Relaxed structures: Si0.6875Ge0.25Sn0.0625/Si0.90625Sn0.09375 on Si0.5Ge0.5(110)

Each layer is strained to the substrate's lattice, and an alloy is one quasirandom cell.

Bulk Si0.6875Ge0.25Sn0.0625, strained in its (110) plane (8 Ge, 22 Si and 2 Sn atoms), relaxed in r2SCAN+rVV10:
32
Lattice="7.8362 0 0 0 11.082 0 0 0 7.8533" pbc="T T T"
Si 0.012 0.019 1.002
Si 3.904 0.02 1.048
Si 1.969 4.151 1.029
Si 3.904 5.55 0.988
Ge 5.865 9.719 1.007
Si 5.867 4.225 1.121
Si 0.018 5.473 1.13
Ge 1.967 9.717 1.051
Si 0.003 1.406 2.946
Si 3.917 1.428 2.92
Si 1.976 2.759 2.94
Si 5.861 2.759 2.943
Si 0.018 6.934 2.946
Ge 3.899 6.945 2.95
Si 5.905 8.282 2.943
Si 1.929 8.3 2.969
Ge 3.881 -0.001 4.833
Si 5.863 4.217 4.767
Si 0.013 5.465 4.761
Si 1.945 9.695 4.849
Si 1.973 4.144 4.86
Si 3.908 5.543 4.903
Ge 5.891 9.694 4.889
Si 0.037 11.079 4.884
Si 0.094 1.279 6.866
Ge 3.829 1.303 6.892
Ge 1.925 2.799 6.875
Sn 5.911 2.8 6.871
Si 3.937 6.9 6.869
Sn 7.816 6.877 6.872
Ge 2.065 8.384 6.852
Si 5.769 8.362 6.878

A superlattice of the two layers (16 Ge, 102 Si and 10 Sn atoms), relaxed in r2SCAN:
128
Lattice="7.8362 0 0 0 11.082 0 0 0 31.3481" pbc="T T T"
Si 3.947 0.077 0.969
Si 7.824 0.139 1.039
Si 1.932 4.112 1.028
Si 5.902 4.075 0.992
Si 7.827 5.484 0.971
Ge 5.917 9.746 1.05
Ge 1.942 9.864 1.134
Si 3.924 5.356 1.154
Si 3.932 1.433 2.891
Si 5.885 2.753 2.932
Si 0.011 6.924 2.852
Si 7.829 1.409 3.024
Si 1.957 2.742 2.951
Ge 3.911 6.934 2.968
Si 1.929 8.307 2.95
Si 5.912 8.288 2.961
Si 5.862 4.247 4.731
Si 0.023 5.479 4.706
Ge 3.878 11.072 4.807
Si 1.979 4.151 4.853
Si 3.906 5.563 4.934
Si 1.951 9.662 4.863
Ge 5.887 9.679 4.913
Si 0.042 11.045 4.913
Sn 5.917 2.805 6.837
Sn 7.818 6.874 6.845
Si 0.097 1.274 6.872
Ge 3.832 1.303 6.872
Ge 1.924 2.8 6.868
Si 3.939 6.894 6.902
Ge 2.071 8.376 6.873
Si 5.766 8.355 6.897
Si 0.012 0.023 8.864
Si 3.907 0.025 8.897
Si 1.968 4.147 8.881
Si 3.906 5.537 8.854
Ge 1.968 9.72 8.915
Ge 5.867 9.718 8.869
Si 5.87 4.215 8.965
Si 0.018 5.47 8.97
Si 0.003 1.41 10.8
Si 3.917 1.433 10.775
Si 1.974 2.762 10.794
Si 5.864 2.761 10.8
Si 0.019 6.924 10.802
Ge 3.899 6.935 10.808
Si 1.929 8.295 10.829
Si 5.906 8.274 10.797
Si 5.866 4.207 12.642
Si 0.013 5.468 12.639
Si 0.035 0 12.728
Ge 3.883 0.001 12.69
Si 1.97 4.135 12.723
Si 1.942 9.698 12.702
Ge 5.894 9.696 12.727
Si 3.908 5.533 12.758
Si 0.09 1.25 14.727
Ge 1.923 2.772 14.732
Si 3.938 6.912 14.697
Ge 2.066 8.398 14.709
Si 5.762 8.385 14.722
Ge 3.834 1.281 14.776
Sn 5.914 2.792 14.764
Sn 7.811 6.892 14.758
Si 1.976 4.159 16.709
Si 3.887 5.576 16.661
Si 1.976 9.679 16.733
Si 5.851 9.69 16.676
Si 0.015 11.017 16.689
Si 3.898 11.048 16.788
Si 5.855 4.257 16.858
Si 0.03 5.469 16.872
Si 0.006 1.438 18.541
Si 5.875 8.194 18.508
Si 3.907 1.433 18.649
Si 5.874 2.75 18.647
Si 1.958 2.779 18.61
Si 3.886 6.907 18.596
Si 1.955 8.312 18.646
Si 0.024 6.914 18.711
Si 3.931 5.391 20.416
Si 1.936 9.867 20.43
Si 0.085 0.191 20.524
Si 3.832 0.133 20.599
Si 1.931 4.12 20.576
Si 5.892 4.078 20.581
Si 7.805 5.503 20.623
Sn 5.902 9.726 20.552
Sn 3.999 6.803 22.522
Sn 1.845 8.428 22.513
Si 0.016 1.424 22.562
Si 3.897 1.417 22.586
Si 1.958 2.797 22.574
Si 5.871 2.769 22.574
Si 7.754 6.799 22.598
Si 6.001 8.309 22.659
Si 3.936 0.024 24.53
Si 7.827 0.048 24.537
Si 1.938 4.128 24.528
Si 5.887 4.112 24.55
Si 0 5.488 24.545
Si 5.9 9.716 24.529
Si 3.906 5.403 24.622
Si 1.95 9.818 24.623
Si 3.92 1.438 26.44
Si 7.832 1.438 26.441
Si 1.939 2.767 26.441
Si 0.013 6.912 26.44
Si 3.898 6.904 26.43
Si 5.875 8.215 26.351
Si 1.954 8.326 26.447
Si 5.891 2.746 26.455
Si 3.926 5.43 28.276
Si 1.946 9.833 28.275
Si 3.829 0.128 28.391
Si 0.091 0.152 28.389
Si 1.94 4.138 28.385
Si 5.886 4.116 28.357
Si 7.814 5.514 28.373
Sn 5.893 9.709 28.42
Si 5.874 2.782 30.338
Si 3.897 1.437 30.362
Si 0.022 1.45 30.383
Si 1.962 2.822 30.387
Sn 3.998 6.782 30.419
Si 7.76 6.785 30.368
Sn 1.851 8.412 30.365
Si 6.004 8.279 30.513
